Relaxed structures from a DFT study of one Sr atom on free-standing graphene with a divacancy

They can include metastable forms and reference structures, such as a clean host or a free molecule. Learned potentials proposed many of the starting structures, and made any amorphous part.

A slab (C70Sr), relaxed in r2SCAN+rVV10:
71
Lattice="14.7285 0 0 -7.3642 12.7552 0 0 0 14" pbc="T T F"
C 12.977 0.047 6.024
C 11.615 0.476 6.043
C 13.811 1.492 6.024
C 11.507 1.859 6.039
C 12.759 2.457 6.045
C -5.398 10.299 6.047
C -4.146 10.897 6.04
C -6.451 11.263 6.026
C -4.254 12.28 6.045
C -5.615 12.709 6.025
C 4.292 0.29 6.064
C 6.743 0.347 6.075
C 9.184 0.393 6.069
C 1.672 1.472 6.051
C 4.229 1.705 6.077
C 6.691 1.772 6.079
C 9.12 1.811 6.069
C 0.437 2.186 6.051
C 2.947 2.313 6.082
C 5.451 2.46 6.083
C 7.899 2.51 6.079
C 10.313 2.549 6.059
C 0.527 3.71 6.082
C 2.991 3.777 6.09
C -1.897 3.862 6.066
C 5.466 3.89 6.09
C 7.912 3.935 6.084
C 10.355 3.95 6.071
C -0.64 4.517 6.078
C 1.773 4.48 6.09
C 4.234 4.568 6.094
C 6.692 4.639 6.091
C 11.615 4.604 6.072
C 9.139 4.659 6.081
C -3.073 6.014 6.079
C -0.597 5.952 6.085
C 1.837 5.952 6.094
C 4.288 6.027 6.097
C 6.727 6.076 6.093
C 9.174 6.074 6.084
C -1.813 6.681 6.083
C 0.634 6.68 6.091
C 3.074 6.728 6.096
C 10.434 6.741 6.08
C 5.524 6.803 6.095
C 7.958 6.804 6.087
C -1.778 8.097 6.081
C 0.669 8.116 6.09
C -4.254 8.152 6.074
C 3.127 8.187 6.094
C 8.002 8.239 6.081
C 5.588 8.275 6.092
C -2.994 8.805 6.072
C -0.55 8.821 6.084
C 1.896 8.865 6.09
C 9.259 8.893 6.068
C 4.37 8.979 6.091
C 6.834 9.045 6.085
C -2.952 10.207 6.061
C -0.537 10.246 6.08
C 1.91 10.295 6.083
C 4.414 10.442 6.082
C 6.925 10.57 6.053
C -1.758 10.944 6.07
C 0.671 10.984 6.08
C 3.132 11.051 6.077
C 5.689 11.283 6.052
C -1.823 12.363 6.07
C 0.619 12.408 6.075
C 3.07 12.466 6.064
Sr 0.001 0.003 7.976
